Relaxed structures from a DFT study of the Si adatom on Si-terminated CuAl2-type Ta2Si(211)

They can include metastable forms and reference structures, such as a clean host or a free molecule. Learned potentials proposed many of the starting structures, and made any amorphous part.

The clean face (9 Si and 16 Ta atoms), relaxed in r2SCAN with the first 12 atoms held:
25
Lattice="5.0387 0 0 -1.2408 7.8737 0 0 0 25" pbc="T T F"
Si 4.406 3.919 6.5
Ta 1.855 0.296 6.709
Ta 1.886 3.501 7.128
Ta 3.152 6.156 7.082
Ta 4.425 1.487 7.501
Si 0.633 5.739 7.71
Si 1.899 7.558 8.92
Ta 4.386 3.936 9.13
Ta 1.886 1.922 9.503
Ta -0.62 7.141 9.548
Ta 1.918 5.127 9.921
Si 4.406 1.504 10.13
Si 0.611 3.334 11.349
Ta 1.891 7.583 11.573
Ta -0.649 5.626 11.945
Ta 3.13 2.888 11.97
Ta 0.651 0.838 12.329
Si 1.893 5.143 12.578
Ta 0.604 3.249 13.979
Si 3.15 7.019 13.961
Ta 3.122 1.418 14.23
Ta 0.631 6.604 14.305
Ta 3.151 4.581 14.795
Si 0.652 0.923 15.042
Si 0.641 4.714 15.993

A slab (27 Si and 48 Ta atoms), relaxed in r2SCAN with the first 36 atoms held:
75
Lattice="8.8367 7.8737 0 -6.2795 7.8737 0 0 0 25" pbc="T T F"
Si -0.633 3.919 6.5
Si -1.874 11.793 6.5
Si 3.165 11.793 6.5
Ta -4.425 8.17 6.709
Ta 0.614 8.17 6.709
Ta 5.652 8.17 6.709
Ta 1.886 3.501 7.128
Ta -1.886 6.156 7.082
Ta 3.152 6.156 7.082
Ta 0.646 11.375 7.128
Ta 5.684 11.375 7.128
Ta 1.912 14.03 7.082
Ta -0.614 1.487 7.501
Ta -1.854 9.361 7.501
Ta 3.184 9.361 7.501
Si -4.406 5.739 7.71
Si 0.633 5.739 7.71
Si 5.672 5.739 7.71
Si -3.14 7.558 8.92
Si 1.899 7.558 8.92
Si 6.938 7.558 8.92
Ta -0.652 3.936 9.13
Ta 4.386 3.936 9.13
Ta 3.146 11.81 9.13
Ta 1.886 1.922 9.503
Ta -5.659 7.141 9.548
Ta -0.62 7.141 9.548
Ta 4.418 7.141 9.548
Ta 0.646 9.796 9.503
Ta 5.684 9.796 9.503
Ta -3.12 5.127 9.921
Ta 1.918 5.127 9.921
Ta 0.677 13 9.921
Si -0.633 1.504 10.13
Si -1.874 9.378 10.13
Si 3.165 9.378 10.13
Si 0.611 3.334 11.349
Si -0.63 11.207 11.349
Si 4.409 11.207 11.349
Ta -3.147 7.582 11.573
Ta 1.891 7.582 11.573
Ta 6.93 7.582 11.573
Ta -0.651 5.625 11.944
Ta 4.388 5.625 11.944
Ta 3.148 13.499 11.944
Ta -1.909 2.888 11.971
Ta 3.13 2.888 11.971
Ta 1.889 10.762 11.971
Ta 0.651 0.839 12.328
Ta -0.59 8.713 12.328
Ta 4.449 8.713 12.328
Si -3.147 5.142 12.578
Si 1.892 5.142 12.578
Si 0.651 13.016 12.578
Ta 0.602 3.248 13.98
Si -1.889 7.019 13.96
Si 3.15 7.019 13.96
Ta -0.639 11.121 13.98
Ta 4.4 11.121 13.98
Si 1.909 14.893 13.96
Ta -3.161 9.29 14.229
Ta 1.878 9.29 14.229
Ta 6.917 9.29 14.229
Ta -4.407 6.603 14.307
Ta 0.631 6.603 14.307
Ta 5.67 6.603 14.307
Ta -1.89 4.581 14.794
Ta 3.149 4.581 14.794
Ta 1.908 12.455 14.794
Si 0.65 0.922 15.043
Si -0.591 8.795 15.043
Si 4.448 8.795 15.043
Si 0.636 4.712 15.993
Si -0.605 12.586 15.993
Si 4.434 12.586 15.993

A slab (28 Si and 48 Ta atoms), relaxed in r2SCAN with the first 36 atoms held:
76
Lattice="8.8367 7.8737 0 -6.2795 7.8737 0 0 0 25" pbc="T T F"
Si -0.633 3.919 6.5
Si -1.874 11.793 6.5
Si 3.165 11.793 6.5
Ta -4.425 8.17 6.709
Ta 0.614 8.17 6.709
Ta 5.652 8.17 6.709
Ta 1.886 3.501 7.128
Ta -1.886 6.156 7.082
Ta 3.152 6.156 7.082
Ta 0.646 11.375 7.128
Ta 5.684 11.375 7.128
Ta 1.912 14.03 7.082
Ta -0.614 1.487 7.501
Ta -1.854 9.361 7.501
Ta 3.184 9.361 7.501
Si -4.406 5.739 7.71
Si 0.633 5.739 7.71
Si 5.672 5.739 7.71
Si -3.14 7.558 8.92
Si 1.899 7.558 8.92
Si 6.938 7.558 8.92
Ta -0.652 3.936 9.13
Ta 4.386 3.936 9.13
Ta 3.146 11.81 9.13
Ta 1.886 1.922 9.503
Ta -5.659 7.141 9.548
Ta -0.62 7.141 9.548
Ta 4.418 7.141 9.548
Ta 0.646 9.796 9.503
Ta 5.684 9.796 9.503
Ta -3.12 5.127 9.921
Ta 1.918 5.127 9.921
Ta 0.677 13 9.921
Si -0.633 1.504 10.13
Si -1.874 9.378 10.13
Si 3.165 9.378 10.13
Si 0.615 3.334 11.346
Si -0.629 11.209 11.32
Si 4.412 11.202 11.353
Ta -3.155 7.592 11.572
Ta 1.891 7.578 11.578
Ta 6.921 7.588 11.579
Ta 3.154 13.502 11.944
Ta -1.905 2.89 11.969
Ta 3.135 2.9 11.983
Ta -0.661 5.628 11.956
Ta 4.395 5.612 11.951
Ta 1.886 10.774 11.955
Ta 0.644 0.829 12.328
Ta -0.596 8.73 12.343
Ta 4.438 8.691 12.34
Si -3.157 5.143 12.581
Si 1.88 5.149 12.588
Si 0.672 13.034 12.56
Ta -0.549 11.161 13.892
Ta 0.569 3.247 13.963
Si -1.907 7.047 13.973
Si 3.138 6.976 13.989
Ta 4.419 11.087 13.991
Si 1.89 14.888 13.958
Ta 1.928 9.281 14.19
Ta 6.895 9.275 14.221
Ta 5.657 6.52 14.338
Ta -4.42 6.598 14.315
Ta 0.612 6.613 14.332
Ta -3.202 9.324 14.301
Ta 3.088 4.484 14.812
Ta -1.896 4.599 14.789
Ta 1.973 12.45 14.762
Si 0.606 0.912 15.041
Si 4.453 8.746 15.054
Si -0.53 8.855 15.063
Si 0.59 4.71 15.987
Si 4.435 12.574 15.989
Si -0.545 12.51 16.095
Si -1.859 10.55 16.219

A slab (28 Si and 48 Ta atoms), relaxed in r2SCAN with the first 36 atoms held:
76
Lattice="8.8367 7.8737 0 -6.2795 7.8737 0 0 0 25" pbc="T T F"
Si -0.633 3.919 6.5
Si -1.874 11.793 6.5
Si 3.165 11.793 6.5
Ta -4.425 8.17 6.709
Ta 0.614 8.17 6.709
Ta 5.652 8.17 6.709
Ta 1.886 3.501 7.128
Ta -1.886 6.156 7.082
Ta 3.152 6.156 7.082
Ta 0.646 11.375 7.128
Ta 5.684 11.375 7.128
Ta 1.912 14.03 7.082
Ta -0.614 1.487 7.501
Ta -1.854 9.361 7.501
Ta 3.184 9.361 7.501
Si -4.406 5.739 7.71
Si 0.633 5.739 7.71
Si 5.672 5.739 7.71
Si -3.14 7.558 8.92
Si 1.899 7.558 8.92
Si 6.938 7.558 8.92
Ta -0.652 3.936 9.13
Ta 4.386 3.936 9.13
Ta 3.146 11.81 9.13
Ta 1.886 1.922 9.503
Ta -5.659 7.141 9.548
Ta -0.62 7.141 9.548
Ta 4.418 7.141 9.548
Ta 0.646 9.796 9.503
Ta 5.684 9.796 9.503
Ta -3.12 5.127 9.921
Ta 1.918 5.127 9.921
Ta 0.677 13 9.921
Si -0.633 1.504 10.13
Si -1.874 9.378 10.13
Si 3.165 9.378 10.13
Si 0.613 3.336 11.329
Si -0.635 11.205 11.35
Si 4.407 11.209 11.347
Ta -3.146 7.596 11.57
Ta 1.892 7.568 11.582
Ta 6.924 7.585 11.558
Ta 4.383 5.617 11.943
Ta 3.144 13.492 11.928
Ta -1.915 2.892 11.955
Ta 3.121 2.864 12
Ta -0.642 5.619 11.952
Ta 1.888 10.766 11.966
Ta 0.657 0.868 12.35
Ta -0.581 8.716 12.325
Ta 4.447 8.708 12.333
Si 1.889 5.128 12.585
Si -3.152 5.153 12.569
Si 0.651 13.021 12.57
Ta 0.47 3.28 13.919
Si 1.901 14.896 13.922
Si -1.884 7.034 13.957
Si 3.154 7.013 13.972
Ta -0.578 11.11 13.978
Ta 4.399 11.127 13.975
Ta 1.892 9.282 14.205
Ta 6.921 9.297 14.232
Ta -4.418 6.642 14.271
Ta 5.677 6.621 14.297
Ta 0.638 6.54 14.362
Ta -3.115 9.346 14.388
Ta 3.241 4.531 14.761
Ta -1.967 4.599 14.797
Ta 1.932 12.471 14.78
Si 4.446 8.802 15.044
Si 0.627 0.963 15.087
Si -0.555 8.774 15.058
Si -0.53 12.608 15.972
Si 4.424 12.628 15.97
Si 0.612 4.689 16.104
Si 1.923 2.805 16.224

A slab (28 Si and 48 Ta atoms), relaxed in r2SCAN with the first 36 atoms held:
76
Lattice="8.8367 7.8737 0 -6.2795 7.8737 0 0 0 25" pbc="T T F"
Si -0.633 3.919 6.5
Si -1.874 11.793 6.5
Si 3.165 11.793 6.5
Ta -4.425 8.17 6.709
Ta 0.614 8.17 6.709
Ta 5.652 8.17 6.709
Ta 1.886 3.501 7.128
Ta -1.886 6.156 7.082
Ta 3.152 6.156 7.082
Ta 0.646 11.375 7.128
Ta 5.684 11.375 7.128
Ta 1.912 14.03 7.082
Ta -0.614 1.487 7.501
Ta -1.854 9.361 7.501
Ta 3.184 9.361 7.501
Si -4.406 5.739 7.71
Si 0.633 5.739 7.71
Si 5.672 5.739 7.71
Si -3.14 7.558 8.92
Si 1.899 7.558 8.92
Si 6.938 7.558 8.92
Ta -0.652 3.936 9.13
Ta 4.386 3.936 9.13
Ta 3.146 11.81 9.13
Ta 1.886 1.922 9.503
Ta -5.659 7.141 9.548
Ta -0.62 7.141 9.548
Ta 4.418 7.141 9.548
Ta 0.646 9.796 9.503
Ta 5.684 9.796 9.503
Ta -3.12 5.127 9.921
Ta 1.918 5.127 9.921
Ta 0.677 13 9.921
Si -0.633 1.504 10.13
Si -1.874 9.378 10.13
Si 3.165 9.378 10.13
Si 0.608 3.345 11.324
Si 4.407 11.207 11.34
Si -0.629 11.189 11.352
Ta -3.165 7.592 11.574
Ta 1.889 7.569 11.594
Ta 6.921 7.59 11.557
Ta -0.641 5.619 11.933
Ta 4.417 5.616 11.927
Ta 3.137 13.5 11.935
Ta -1.919 2.887 11.98
Ta 3.115 2.868 11.986
Ta 1.895 10.749 11.976
Ta -0.604 8.681 12.344
Ta 4.449 8.703 12.328
Ta 0.647 0.926 12.397
Si 1.945 5.148 12.546
Si -3.169 5.155 12.565
Si 0.654 13.009 12.57
Ta 0.549 3.456 13.888
Si 1.885 14.924 13.919
Si -1.907 6.965 13.999
Si 3.16 6.979 13.975
Ta -0.559 11.061 13.986
Ta 4.354 11.115 13.955
Ta 1.854 9.229 14.221
Ta 0.635 6.517 14.261
Ta -4.446 6.64 14.288
Ta 5.679 6.603 14.304
Ta 6.892 9.323 14.341
Ta -3.125 9.314 14.358
Ta 3.341 4.476 14.707
Ta -2.092 4.449 14.82
Ta 1.915 12.488 14.784
Si 4.418 8.784 15.042
Si 0.66 1.024 15.08
Si -0.587 8.712 15.074
Si -0.506 12.578 15.974
Si 4.337 12.613 15.977
Si 1.835 2.963 16.149
Si -0.557 2.825 16.205

A slab (28 Si and 48 Ta atoms), relaxed in r2SCAN with the first 36 atoms held:
76
Lattice="8.8367 7.8737 0 -6.2795 7.8737 0 0 0 25" pbc="T T F"
Si -0.633 3.919 6.5
Si -1.874 11.793 6.5
Si 3.165 11.793 6.5
Ta -4.425 8.17 6.709
Ta 0.614 8.17 6.709
Ta 5.652 8.17 6.709
Ta 1.886 3.501 7.128
Ta -1.886 6.156 7.082
Ta 3.152 6.156 7.082
Ta 0.646 11.375 7.128
Ta 5.684 11.375 7.128
Ta 1.912 14.03 7.082
Ta -0.614 1.487 7.501
Ta -1.854 9.361 7.501
Ta 3.184 9.361 7.501
Si -4.406 5.739 7.71
Si 0.633 5.739 7.71
Si 5.672 5.739 7.71
Si -3.14 7.558 8.92
Si 1.899 7.558 8.92
Si 6.938 7.558 8.92
Ta -0.652 3.936 9.13
Ta 4.386 3.936 9.13
Ta 3.146 11.81 9.13
Ta 1.886 1.922 9.503
Ta -5.659 7.141 9.548
Ta -0.62 7.141 9.548
Ta 4.418 7.141 9.548
Ta 0.646 9.796 9.503
Ta 5.684 9.796 9.503
Ta -3.12 5.127 9.921
Ta 1.918 5.127 9.921
Ta 0.677 13 9.921
Si -0.633 1.504 10.13
Si -1.874 9.378 10.13
Si 3.165 9.378 10.13
Si 4.406 11.224 11.346
Si 0.612 3.334 11.355
Si -0.618 11.188 11.352
Ta 1.854 7.598 11.528
Ta -3.146 7.579 11.574
Ta 6.934 7.567 11.572
Ta 4.415 5.575 11.922
Ta 3.139 13.497 11.942
Ta -1.906 2.895 11.964
Ta 3.132 2.882 11.979
Ta -0.647 5.624 11.958
Ta 1.898 10.733 11.991
Ta 0.65 0.84 12.333
Ta -0.604 8.716 12.336
Ta 4.481 8.759 12.298
Si -3.153 5.14 12.577
Si 1.889 5.138 12.576
Si 0.659 13.005 12.591
Si 3.161 7.025 13.662
Ta 0.615 3.252 13.995
Si -1.885 7.012 13.963
Ta -0.622 11.122 13.991
Ta 4.395 11.114 13.981
Si 1.893 14.887 13.959
Ta -3.159 9.281 14.249
Ta 6.918 9.293 14.214
Ta -4.415 6.607 14.305
Ta 0.67 6.61 14.344
Ta 5.639 6.596 14.344
Ta 1.89 9.271 14.341
Ta -1.907 4.573 14.796
Ta 3.188 4.656 14.797
Ta 1.916 12.454 14.805
Si 0.641 0.923 15.047
Si -0.617 8.795 15.049
Si 4.467 8.814 15.047
Si 0.468 4.686 16.012
Si 2.928 7.113 15.994
Si -0.524 12.559 16.024
Si 4.426 12.586 15.992

A slab (28 Si and 48 Ta atoms), relaxed in r2SCAN with the first 36 atoms held:
76
Lattice="8.8367 7.8737 0 -6.2795 7.8737 0 0 0 25" pbc="T T F"
Si -0.633 3.919 6.5
Si -1.874 11.793 6.5
Si 3.165 11.793 6.5
Ta -4.425 8.17 6.709
Ta 0.614 8.17 6.709
Ta 5.652 8.17 6.709
Ta 1.886 3.501 7.128
Ta -1.886 6.156 7.082
Ta 3.152 6.156 7.082
Ta 0.646 11.375 7.128
Ta 5.684 11.375 7.128
Ta 1.912 14.03 7.082
Ta -0.614 1.487 7.501
Ta -1.854 9.361 7.501
Ta 3.184 9.361 7.501
Si -4.406 5.739 7.71
Si 0.633 5.739 7.71
Si 5.672 5.739 7.71
Si -3.14 7.558 8.92
Si 1.899 7.558 8.92
Si 6.938 7.558 8.92
Ta -0.652 3.936 9.13
Ta 4.386 3.936 9.13
Ta 3.146 11.81 9.13
Ta 1.886 1.922 9.503
Ta -5.659 7.141 9.548
Ta -0.62 7.141 9.548
Ta 4.418 7.141 9.548
Ta 0.646 9.796 9.503
Ta 5.684 9.796 9.503
Ta -3.12 5.127 9.921
Ta 1.918 5.127 9.921
Ta 0.677 13 9.921
Si -0.633 1.504 10.13
Si -1.874 9.378 10.13
Si 3.165 9.378 10.13
Si 0.611 3.33 11.347
Si -0.626 11.2 11.348
Si 4.414 11.211 11.343
Ta -3.142 7.585 11.575
Ta 1.877 7.596 11.563
Ta 6.923 7.581 11.571
Ta -0.648 5.613 11.944
Ta 4.388 5.618 11.94
Ta 3.143 13.495 11.939
Ta -1.911 2.886 11.968
Ta 3.125 2.889 11.963
Ta 1.906 10.761 11.972
Ta 0.649 0.838 12.324
Ta 4.449 8.716 12.317
Ta -0.595 8.711 12.368
Si -3.152 5.144 12.573
Si 1.893 5.145 12.573
Si 0.647 13.018 12.581
Si 3.12 7.036 13.917
Ta 0.608 3.234 13.975
Si -1.91 7.005 13.95
Ta -0.654 11.14 13.971
Ta 4.403 11.129 13.968
Si 1.892 14.895 13.951
Ta -3.17 9.282 14.233
Ta 6.911 9.296 14.234
Ta -4.422 6.596 14.307
Ta 0.592 6.561 14.339
Ta 5.641 6.614 14.307
Ta 1.853 9.369 14.262
Ta -1.91 4.572 14.797
Ta 3.182 4.598 14.777
Ta 1.912 12.467 14.8
Si 0.642 0.915 15.041
Si 4.435 8.805 15.035
Si -0.648 8.813 15.096
Si 0.519 4.668 16.01
Si -0.621 12.594 15.992
Si 4.414 12.579 15.995
Si 1.306 8.054 16.353

A slab (28 Si and 48 Ta atoms), relaxed in r2SCAN with the first 36 atoms held:
76
Lattice="8.8367 7.8737 0 -6.2795 7.8737 0 0 0 25" pbc="T T F"
Si -0.633 3.919 6.5
Si -1.874 11.793 6.5
Si 3.165 11.793 6.5
Ta -4.425 8.17 6.709
Ta 0.614 8.17 6.709
Ta 5.652 8.17 6.709
Ta 1.886 3.501 7.128
Ta -1.886 6.156 7.082
Ta 3.152 6.156 7.082
Ta 0.646 11.375 7.128
Ta 5.684 11.375 7.128
Ta 1.912 14.03 7.082
Ta -0.614 1.487 7.501
Ta -1.854 9.361 7.501
Ta 3.184 9.361 7.501
Si -4.406 5.739 7.71
Si 0.633 5.739 7.71
Si 5.672 5.739 7.71
Si -3.14 7.558 8.92
Si 1.899 7.558 8.92
Si 6.938 7.558 8.92
Ta -0.652 3.936 9.13
Ta 4.386 3.936 9.13
Ta 3.146 11.81 9.13
Ta 1.886 1.922 9.503
Ta -5.659 7.141 9.548
Ta -0.62 7.141 9.548
Ta 4.418 7.141 9.548
Ta 0.646 9.796 9.503
Ta 5.684 9.796 9.503
Ta -3.12 5.127 9.921
Ta 1.918 5.127 9.921
Ta 0.677 13 9.921
Si -0.633 1.504 10.13
Si -1.874 9.378 10.13
Si 3.165 9.378 10.13
Si 0.609 3.333 11.34
Si -0.633 11.218 11.324
Si 4.41 11.189 11.352
Ta -3.156 7.59 11.557
Ta 1.874 7.592 11.574
Ta 6.928 7.569 11.594
Ta -0.661 5.627 11.935
Ta 4.398 5.619 11.933
Ta 3.176 13.489 11.927
Ta -1.903 2.875 11.976
Ta 3.119 2.887 11.98
Ta 1.874 10.742 11.986
Ta 0.652 0.829 12.328
Ta 4.435 8.681 12.343
Ta -0.594 8.8 12.396
Si 0.704 13.021 12.546
Si -3.143 5.135 12.57
Si 1.87 5.154 12.565
Si -1.913 7.05 13.919
Ta -0.692 11.33 13.888
Ta 0.556 3.242 13.955
Si 3.132 6.964 13.998
Ta 4.479 11.061 13.986
Si 1.92 14.853 13.974
Ta 6.894 9.228 14.221
Ta 5.674 6.517 14.261
Ta -4.398 6.603 14.303
Ta 0.594 6.64 14.289
Ta -3.185 9.324 14.341
Ta 1.914 9.314 14.358
Ta 2.101 12.35 14.707
Ta 2.947 4.449 14.82
Ta -1.883 4.614 14.783
Si 0.621 0.911 15.042
Si 4.452 8.712 15.074
Si -0.581 8.897 15.08
Si 0.539 4.739 15.977
Si 4.532 12.578 15.974
Si 0.595 10.837 16.149
Si -1.798 10.699 16.205

A slab (28 Si and 48 Ta atoms), relaxed in r2SCAN with the first 36 atoms held:
76
Lattice="8.8367 7.8737 0 -6.2795 7.8737 0 0 0 25" pbc="T T F"
Si -0.633 3.919 6.5
Si -1.874 11.793 6.5
Si 3.165 11.793 6.5
Ta -4.425 8.17 6.709
Ta 0.614 8.17 6.709
Ta 5.652 8.17 6.709
Ta 1.886 3.501 7.128
Ta -1.886 6.156 7.082
Ta 3.152 6.156 7.082
Ta 0.646 11.375 7.128
Ta 5.684 11.375 7.128
Ta 1.912 14.03 7.082
Ta -0.614 1.487 7.501
Ta -1.854 9.361 7.501
Ta 3.184 9.361 7.501
Si -4.406 5.739 7.71
Si 0.633 5.739 7.71
Si 5.672 5.739 7.71
Si -3.14 7.558 8.92
Si 1.899 7.558 8.92
Si 6.938 7.558 8.92
Ta -0.652 3.936 9.13
Ta 4.386 3.936 9.13
Ta 3.146 11.81 9.13
Ta 1.886 1.922 9.503
Ta -5.659 7.141 9.548
Ta -0.62 7.141 9.548
Ta 4.418 7.141 9.548
Ta 0.646 9.796 9.503
Ta 5.684 9.796 9.503
Ta -3.12 5.127 9.921
Ta 1.918 5.127 9.921
Ta 0.677 13 9.921
Si -0.633 1.504 10.13
Si -1.874 9.378 10.13
Si 3.165 9.378 10.13
Si 4.407 11.208 11.333
Si 0.61 3.337 11.388
Si -0.63 11.198 11.35
Ta -3.139 7.593 11.576
Ta 1.884 7.572 11.581
Ta 6.933 7.592 11.568
Ta 4.396 5.639 11.91
Ta 3.122 13.507 11.918
Ta -1.916 2.907 11.981
Ta 3.127 2.883 11.982
Ta -0.64 5.615 11.988
Ta 1.895 10.769 11.961
Ta 0.655 0.868 12.338
Ta -0.582 8.693 12.328
Ta 4.456 8.704 12.322
Si -3.189 5.158 12.52
Si 1.905 5.139 12.591
Si 0.645 13.017 12.57
Ta 4.331 11.107 13.947
Si 1.915 14.912 13.94
Si -1.866 6.996 13.984
Si 3.142 7.031 13.954
Ta -0.506 11.038 13.986
Ta 0.594 3.327 14.079
Ta 1.872 9.267 14.203
Ta 6.916 9.304 14.229
Ta -4.404 6.619 14.278
Ta 5.674 6.621 14.295
Ta -3.129 9.278 14.258
Ta 0.662 6.43 14.481
Ta 3.477 4.58 14.629
Ta -2.158 4.544 14.762
Ta 1.931 12.476 14.785
Si 0.674 0.962 15.034
Si 4.443 8.798 15.037
Si -0.552 8.715 15.067
Si -0.467 12.578 15.96
Si 4.31 12.594 15.97
Si 1.77 4.568 16.348
Si -0.394 4.667 16.412
